Relaxed point defects in YCuO2 (R-3m)

Each is one defect in a periodic cell, named by the atoms that it adds and removes. Nearby atoms may have rearranged, and its site needn't be the most stable one. Unless it was free, the lattice is the bulk crystal's, which may come from another functional.

One interstitial O atom (Cu13O27Y13, net moment 2 μB), relaxed in r2SCAN with the lattice free:
53
Lattice="-5.3071 -5.1068 5.6723 -7.0761 2.0427 -5.6723 1.769 -7.1495 -5.6723" pbc="T T T"
Cu -7.162 -6.075 -8.536
Cu -3.5 -6.146 -8.5
Cu -5.316 -3.052 -8.539
O -3.49 -6.153 -6.686
O -7.071 -6.13 -6.704
O -5.328 -3.052 -6.729
Y -5.302 -7.158 -5.738
Y -8.844 -7.149 -5.664
Y -7.072 -4.088 -5.664
Y -3.537 -4.076 -5.745
Y -5.302 -1.02 -5.664
Y -1.765 -7.15 -5.464
O -3.657 -8.252 -4.682
O -10.622 -8.182 -4.677
O -7.068 -8.165 -4.674
O -5.288 -5.112 -4.677
O -1.774 -4.96 -4.682
O -7.08 -2.042 -4.674
O -8.841 -5.107 -4.644
O -3.538 -2.052 -4.644
O -5.309 1.029 -4.644
O -1.765 -7.15 -3.11
Cu -7.07 -8.142 -2.871
Cu -3.443 -8.12 -2.863
Cu -1.767 -5.211 -2.863
Cu -5.307 -5.125 -2.867
Cu -7.099 -2.056 -2.871
Cu -8.841 -5.107 -2.833
Cu -3.536 -2.004 -2.828
O -7.076 -8.132 -1.071
O -5.301 -5.135 -1.057
O -7.104 -2.066 -1.071
O 0.04 -2.059 -1.071
O -10.587 -2.027 -1.057
O -5.346 -11.262 -1.013
O -3.536 -8.171 -1.031
O -8.841 -5.107 -1.023
O -1.765 -5.106 -1.031
O -3.535 -1.992 -1.013
Y -5.311 -9.19 -0.066
Y -5.31 -3.072 -0.072
Y -1.759 -3.059 -0.066
Y -7.075 -6.128 0.009
Y -3.532 -6.127 0.008
Y -8.84 -3.067 0.009
O -5.3 -7.157 0.999
O -7.063 -4.085 1.028
O -3.537 -4.07 0.996
O -1.633 -1.088 0.991
Cu -5.279 -7.167 2.801
Cu -7.105 -4.107 2.844
Cu -3.517 -4.08 2.805
Y -5.293 -5.109 5.6

One interstitial H atom (Cu16HO32Y16, net moment 1 μB), relaxed in r2SCAN with the lattice free:
65
Lattice="-7.0633 -4.078 -5.6734 0 -8.1561 5.6735 -7.0633 4.078 5.6734" pbc="T T T"
Cu -7.061 -7.878 -2.848
Cu -8.587 -5.235 -2.848
Cu -5.536 -5.235 -2.848
Cu -7.061 -2.063 -2.841
H -7.062 -6.116 -2.747
O -7.061 -8.202 -1.028
O -8.868 -5.073 -1.028
O -5.255 -5.073 -1.028
O -7.061 -2.054 -1.034
O -10.58 -2.03 -1.038
O -3.543 -2.03 -1.038
Y -7.061 -6.116 -0.094
Y -8.824 -9.175 0.012
Y -5.299 -9.175 0.012
Y -10.592 -6.112 0.012
Y -3.531 -6.112 0.012
Y -8.83 -3.06 0.012
Y -5.293 -3.06 0.012
Y -10.596 0 0.007
Y -3.527 0 0.007
O -7.061 -10.22 1.025
O -8.809 -7.125 1.008
O -5.314 -7.125 1.008
O -10.616 -4.064 1.025
O -7.061 -4.098 1.008
O -3.507 -4.064 1.025
O -12.372 -1.026 0.996
O -8.818 -1.012 1.021
O -5.304 -1.012 1.021
O -1.751 -1.026 0.996
Cu -10.601 -10.164 2.828
Cu -3.522 -10.164 2.828
Cu -12.337 -7.157 2.828
Cu -1.786 -7.157 2.828
Cu -8.826 -7.134 2.817
Cu -5.297 -7.134 2.817
Cu -10.615 -4.064 2.832
Cu -7.061 -4.079 2.817
Cu -3.508 -4.064 2.832
Cu -8.798 -1.026 2.828
Cu -5.325 -1.027 2.828
O -12.346 -7.128 4.635
O -8.837 -7.141 4.627
O -5.286 -7.141 4.627
O -1.777 -7.128 4.635
O -10.607 -4.069 4.64
O -7.061 -4.066 4.627
O -3.516 -4.069 4.64
O -8.827 -1.033 4.635
O -5.296 -1.034 4.635
O -7.062 2.04 4.599
Y -7.061 -8.156 5.64
Y -8.829 -5.096 5.64
Y -5.294 -5.096 5.64
Y -8.826 1.022 5.622
Y -5.297 1.022 5.621
Y -7.061 -2.035 5.681
O -10.583 -6.112 6.694
O -7.061 -6.116 6.66
O -3.54 -6.112 6.694
O -8.826 -3.068 6.694
O -5.297 -3.068 6.694
O -7.061 0.016 6.67
Cu -7.062 -6.116 8.466
Y -7.061 -4.079 11.295

One interstitial Zn atom (Cu16O32Y16Zn), relaxed in r2SCAN with the lattice free:
65
Lattice="-7.0737 -4.084 -5.6778 0 -8.168 5.6778 -7.0737 4.084 5.6778" pbc="T T T"
Cu -7.093 -8.016 -2.81
Cu -8.526 -5.289 -2.818
Cu -5.448 -5.166 -2.81
O -7.121 -2.072 -1.09
O -7.049 -8.116 -1.001
O -5.339 -5.154 -1.001
O -8.781 -5.141 -0.969
O -10.61 -1.975 -0.969
O -3.536 -1.955 -0.977
Y -5.313 -3.063 -0.074
Y -10.61 -6.154 0.05
Y -7.062 -6.134 0.131
Y -12.401 -3.052 0.05
Y -8.818 -3.052 0.05
Y -10.61 0.01 0.131
Y -3.536 -0.002 0.235
O -7.088 -10.221 0.971
O -10.61 -4.086 1.022
O -3.536 -4.068 0.971
O -5.46 -1.113 1.018
O -1.612 -1.113 1.018
O -8.867 -7.191 1.059
O -5.263 -7.173 1.08
O -7.049 -4.042 1.059
O -12.427 -1.025 1.059
O -8.792 -1.025 1.059
Cu -7.117 -10.237 2.78
Cu -10.61 -4.086 2.835
Cu -3.536 -4.035 2.78
Cu -3.536 -10.084 2.89
Cu -10.61 -9.848 2.86
Cu -12.255 -7.243 2.868
Cu -8.964 -7.243 2.868
Cu -5.193 -7.213 2.89
Cu -1.878 -7.213 2.89
Cu -7.053 -3.932 2.868
Cu -5.619 -1.205 2.86
Cu -8.698 -1.082 2.868
Zn -3.536 -0.002 3.145
O -10.61 -4.086 4.643
O -3.536 -4.03 4.587
O -7.024 2.012 4.587
O -12.319 -7.156 4.677
O -8.9 -7.156 4.677
O -5.227 -7.194 4.701
O -1.845 -7.194 4.701
O -7.096 -4.032 4.677
O -8.806 -1.07 4.677
O -5.364 -1.057 4.709
Y -7.076 -8.179 5.603
Y -5.298 -5.1 5.603
Y -1.773 -5.1 5.603
Y -8.832 1.021 5.603
Y -12.375 -5.105 5.68
Y -8.844 -5.105 5.68
Y -10.61 -2.047 5.68
Y -7.083 -2.05 5.808
O -7.057 -6.137 6.648
O -3.536 -5.949 6.696
O -5.278 -3.107 6.737
O -7.096 0.042 6.737
O -10.609 -6.081 6.758
O -8.882 -3.089 6.758
Cu -7.029 -6.153 8.458
Y -7.07 -4.095 11.281

One interstitial C atom (CCu16O32Y16, net moment 2 μB), relaxed in r2SCAN with the lattice free:
65
Lattice="-7.0762 -4.0427 -5.6314 -0.0002 -8.2227 5.7293 -7.0766 4.0425 5.6319" pbc="T T T"
O -10.637 -2.007 -1.07
O -7.047 -2.008 -1.071
O -7.098 -8.116 -1.007
O -5.325 -5.128 -0.978
O -3.518 -1.989 -1.026
O -8.842 -5.214 -0.921
Y -8.842 -3.083 -0.15
Y -5.297 -3.041 -0.032
Y -10.603 0.001 0.027
Y -7.081 0.001 0.026
Y -7.036 -12.207 0.126
Y -10.615 -6.119 0.148
Y -7.068 -6.119 0.148
O -7.001 -10.096 1.038
O -3.549 -4.089 1.004
O -10.598 -4.01 1.006
O -7.085 -4.01 1.006
O -8.841 -1.076 0.989
O -12.37 -1.013 1.037
O -5.313 -1.013 1.037
O -8.842 -7.186 1.126
O -5.269 -7.178 1.064
C -1.765 -1.164 1.455
O -1.766 0.112 1.655
Cu -10.558 -4.026 2.812
Cu -7.125 -4.025 2.813
Cu -3.454 -4.008 2.815
Cu -0.076 -4.008 2.815
Cu -12.366 -1.076 2.846
Cu -8.841 -1.123 2.798
Cu -5.318 -1.077 2.846
Cu -3.559 -10.164 2.891
Cu -6.968 -10.085 2.854
Cu -5.29 -7.266 2.871
Cu -8.842 -7.228 2.927
Cu -1.765 -2.116 3.065
O -10.566 -4.113 4.618
O -7.118 -4.113 4.618
O -3.509 -4.073 4.624
O -8.842 -1.094 4.608
O -7.089 2.053 4.606
O -12.373 -7.232 4.682
O -8.842 -7.204 4.731
O -5.31 -7.232 4.681
O -1.766 -7.236 4.708
O -5.282 -1.086 4.654
Y -12.362 -5.129 5.585
Y -5.322 -5.128 5.585
Y -8.842 0.952 5.586
Y -5.31 1.001 5.6
Y -8.842 -5.143 5.709
Y -1.765 -5.145 5.693
Y -10.61 -2.088 5.658
Y -7.074 -2.088 5.659
Y -3.572 -8.164 5.758
O -7.058 -0.047 6.636
O -10.634 -6.136 6.708
O -7.049 -6.136 6.708
O -3.607 -6.053 6.67
O -8.842 -3.091 6.718
O -5.338 -3.136 6.696
Cu -7.048 -6.121 8.522
Cu -3.64 -6.042 8.486
Cu -8.842 -3.165 8.528
Cu -5.317 -3.224 8.503

One interstitial Fe atom (Cu16FeO32Y16, net moment 4 μB), relaxed in r2SCAN with the lattice free:
65
Lattice="-7.072 -4.0831 -5.6507 -0.01 -8.1739 5.6681 -7.0838 4.0782 5.6681" pbc="T T T"
Cu -7.087 -8.028 -2.798
Fe -5.555 -5.255 -2.815
Cu -8.723 -5.195 -2.798
O -7.094 -2.087 -1.118
O -7.142 -8.12 -0.988
O -8.83 -5.196 -0.988
O -5.503 -5.224 -0.982
O -10.653 -1.968 -0.966
O -3.545 -1.968 -0.989
Y -8.873 -3.091 -0.082
Y -5.359 -3.081 -0.062
Y -1.783 -3.077 0.013
Y -3.573 -0.013 0.148
Y -7.149 -6.175 0.232
Y -10.643 -0.024 0.297
O -7.113 -10.249 0.933
O -10.659 -4.107 0.933
O -5.285 -7.211 1.042
O -3.591 -4.121 0.951
O -7.114 -4.042 1.042
O -12.586 -1.146 1.024
O -8.723 -1.135 1.014
O -5.394 -1.082 1.018
O -1.737 -1.046 1.044
O -8.968 -7.225 1.082
Cu -7.093 -10.286 2.743
Cu -10.681 -4.07 2.743
Cu -3.561 -9.922 2.842
Cu -1.958 -7.258 2.826
Cu -3.603 -4.127 2.767
Cu -8.6 -1.194 2.842
Cu -5.492 -1.138 2.826
Cu -10.654 -10.089 2.89
Cu -12.291 -7.253 2.89
Cu -9.043 -7.269 2.891
Cu -5.2 -7.253 2.85
Cu -7.108 -3.948 2.85
Cu -10.602 -0.001 3.197
O -10.665 -4.093 4.55
O -1.889 -7.196 4.637
O -3.594 -4.123 4.579
O -5.403 -1.109 4.637
O -7.16 1.987 4.554
O -12.342 -7.235 4.702
O -8.983 -7.234 4.699
O -5.284 -7.192 4.659
O -7.098 -4.051 4.659
O -8.788 -1.079 4.679
Y -5.356 0.979 5.536
Y -7.12 -8.212 5.57
Y -12.425 -5.132 5.586
Y -8.899 -5.131 5.57
Y -5.349 -5.136 5.645
Y -1.826 -5.136 5.617
Y -10.659 -2.093 5.606
Y -3.588 -2.084 5.617
Y -7.109 -2.081 5.817
O -7.135 -6.167 6.609
O -3.579 -6.097 6.73
O -10.655 -5.979 6.682
O -8.945 -3.123 6.686
O -5.296 -3.122 6.73
O -7.085 0.026 6.712
Cu -7.17 -6.187 8.416
Y -7.141 -4.12 11.204

One interstitial Ni atom (Cu16NiO32Y16), relaxed in r2SCAN with the lattice free:
65
Lattice="-7.0634 -4.0466 -5.6213 -0.0163 -8.1944 5.7144 -7.0866 4.0409 5.6538" pbc="T T T"
Y -7.083 -4.067 -5.404
Cu -7.188 -3.737 -2.283
O -7.028 -2.056 -1.067
O -7.094 -8.171 -1.042
O -10.623 -2.068 -1.034
O -3.581 -2.077 -1.043
O -8.964 -5.2 -0.936
O -5.242 -5.135 -0.946
Y -7.104 -6.147 -0.037
Y -8.899 -3.107 0.008
Y -10.625 -0.034 -0.014
Y -3.532 -0.034 -0.003
Y -5.276 -3.087 0.096
Y -7.077 -0.028 0.09
Y -10.639 -6.163 0.192
Y -3.532 -6.155 0.153
O -7.101 -4.094 1.018
O -8.86 -1.075 1.039
O -1.843 -1.109 1.034
O -7.064 -10.069 1.063
O -8.805 -7.192 1.097
O -5.357 -7.186 1.064
O -10.637 -4.056 1.083
O -3.502 -4.07 1.076
O -12.313 -1.088 1.079
O -5.294 -1.044 1.066
Cu -7.118 -4.119 2.831
Cu -0.057 -4.056 2.775
Cu -3.535 1.984 2.775
Cu -3.601 -10.228 2.861
Cu -6.999 -9.697 2.852
Cu -8.731 -7.284 2.903
Cu -5.445 -7.307 2.874
Cu -10.605 -4.029 2.887
Cu -3.516 -4.018 2.881
Cu -12.341 -1.102 2.891
Cu -8.902 -1.136 2.85
Cu -5.252 -1.104 2.874
Ni -1.785 -1.14 2.857
O -7.11 -4.163 4.642
O -12.46 -7.26 4.742
O -8.832 -7.23 4.711
O -5.363 -7.241 4.686
O -1.741 -7.246 4.727
O -10.597 -4.104 4.69
O -3.583 -4.1 4.683
O -8.899 -1.136 4.66
O -5.3 -1.127 4.68
O -7.089 2.057 4.661
Y -12.403 -5.153 5.605
Y -1.79 -5.15 5.616
Y -8.857 0.963 5.598
Y -5.333 0.961 5.6
Y -8.86 -5.17 5.711
Y -5.333 -5.172 5.669
Y -7.099 -2.115 5.668
O -7.097 -0.051 6.622
O -10.651 -6.172 6.703
O -3.552 -6.165 6.678
O -5.38 -3.163 6.746
O -7.087 -6.167 6.753
O -8.827 -3.145 6.761
Cu -7.088 -6.108 8.565
Cu -8.788 -3.2 8.571
Cu -5.428 -3.222 8.555

One interstitial F atom (Cu16FO32Y16, net moment 1 μB), relaxed in r2SCAN with the lattice free:
65
Lattice="-7.0649 -4.1051 -5.6833 0 -8.1168 5.616 -7.0649 4.1051 5.6833" pbc="T T T"
Cu -8.564 -5.125 -2.854
Cu -5.487 -5.132 -2.853
Cu -7.086 -2.125 -2.923
Cu -7.073 -8.023 -2.826
O -7.093 -2.071 -1.124
O -7.049 -8.081 -1.019
O -8.699 -5.087 -1.027
O -5.353 -5.12 -1.046
O -10.59 -1.971 -0.964
O -3.525 -1.928 -0.957
Y -5.307 -3.046 -0.085
Y -12.362 -3.042 -0.009
Y -8.817 -3.042 -0.009
Y -7.054 -6.106 0.138
Y -10.59 0.017 0.121
Y -3.525 -0.014 0.347
O -7.062 -10.216 0.89
O -3.525 -4.076 0.925
O -8.906 -7.127 0.974
O -5.224 -7.143 1.032
O -10.59 -4.111 0.953
O -5.488 -1.079 1.001
O -1.562 -1.079 1.001
O -12.425 -1.006 1.024
O -8.755 -1.006 1.024
O -7.038 -4.015 1.053
Cu -3.525 -4.11 2.73
F -3.525 -0.463 2.66
Cu -3.525 -10.027 2.845
Cu -10.59 -9.932 2.841
Cu -12.191 -7.128 2.782
Cu -8.989 -7.128 2.782
Cu -5.123 -7.148 2.844
Cu -1.927 -7.148 2.844
Cu -10.59 -4.106 2.765
Cu -8.628 -1.027 2.83
Cu -5.551 -1.02 2.829
Cu -7.029 1.98 2.76
Cu -7.042 -3.917 2.857
O -3.525 -4.039 4.532
O -12.276 -7.074 4.591
O -8.904 -7.074 4.591
O -10.59 -4.045 4.574
O -8.762 -1.015 4.637
O -7.021 2.035 4.56
O -5.18 -7.124 4.654
O -1.87 -7.124 4.654
O -7.066 -3.976 4.664
O -5.416 -0.982 4.657
Y -7.063 -8.111 5.454
Y -3.525 -1.984 5.499
Y -12.349 -5.05 5.633
Y -8.831 -5.05 5.633
Y -5.273 -5.056 5.604
Y -1.777 -5.056 5.604
Y -10.59 -2.004 5.592
Y -8.807 1.059 5.599
Y -7.061 -2.001 5.821
O -7.053 -6.111 6.573
O -10.59 -6.03 6.718
O -3.525 -5.965 6.712
O -8.891 -3.038 6.715
O -5.209 -3.022 6.657
O -7.076 0.09 6.737
Y -7.052 -4.006 11.137

One interstitial Co atom (CoCu16O32Y16, net moment 1 μB), relaxed in r2SCAN with the lattice free:
65
Lattice="-7.0779 -4.0518 -5.6352 -0.0084 -8.1929 5.7095 -7.0772 4.0415 5.641" pbc="T T T"
Y -7.101 -4.062 -5.365
Cu -7.174 -3.671 -2.326
O -7.104 -8.152 -1.07
O -10.628 -2.072 -1.07
O -3.594 -2.076 -1.07
O -7.038 -2.023 -1.078
O -8.991 -5.22 -0.959
O -5.239 -5.148 -0.942
Y -7.103 -6.141 -0.035
Y -8.904 -3.101 -0.022
Y -5.286 -3.085 0.067
Y -7.087 -0.025 0.101
Y -10.66 -6.168 0.202
Y -3.54 -6.154 0.158
O -7.081 -10.039 1.042
O -7.113 -4.085 0.995
O -8.879 -1.082 1.021
O -1.881 -1.123 1.024
O -8.815 -7.193 1.08
O -5.371 -7.19 1.055
O -3.51 -4.056 1.064
O -10.644 -4.049 1.057
O -12.306 -1.102 1.053
O -5.292 -1.045 1.057
Cu -3.613 -10.229 2.831
Cu -7.021 -9.617 2.832
Cu -7.123 -4.109 2.81
Cu -0.056 -4.049 2.762
Cu -8.916 -1.148 2.831
Co -1.775 -1.118 2.849
Cu -8.72 -7.293 2.886
Cu -5.468 -7.31 2.863
Cu -10.605 -4.015 2.862
Cu -3.528 -4.006 2.87
Cu -12.357 -1.102 2.873
Cu -5.25 -1.11 2.865
O -7.108 -4.157 4.62
O -8.9 -1.14 4.641
O -12.475 -7.263 4.725
O -8.825 -7.23 4.695
O -5.372 -7.236 4.675
O -1.725 -7.245 4.728
O -10.594 -4.093 4.665
O -3.587 -4.084 4.674
O -5.291 -1.13 4.673
O -7.085 2.075 4.658
Y -8.859 0.961 5.546
Y -12.408 -5.151 5.564
Y -1.785 -5.141 5.594
Y -5.329 0.969 5.582
Y -10.646 -8.229 5.667
Y -3.555 -8.223 5.668
Y -8.861 -5.167 5.685
Y -5.335 -5.167 5.653
Y -7.099 -2.112 5.651
O -7.103 -0.044 6.596
O -10.657 -6.169 6.662
O -7.09 -6.153 6.744
O -3.551 -6.164 6.653
O -5.391 -3.165 6.743
O -8.821 -3.147 6.748
Cu -3.541 -6.204 8.464
Cu -7.084 -6.079 8.557
Cu -8.764 -3.205 8.558
Cu -5.443 -3.228 8.552
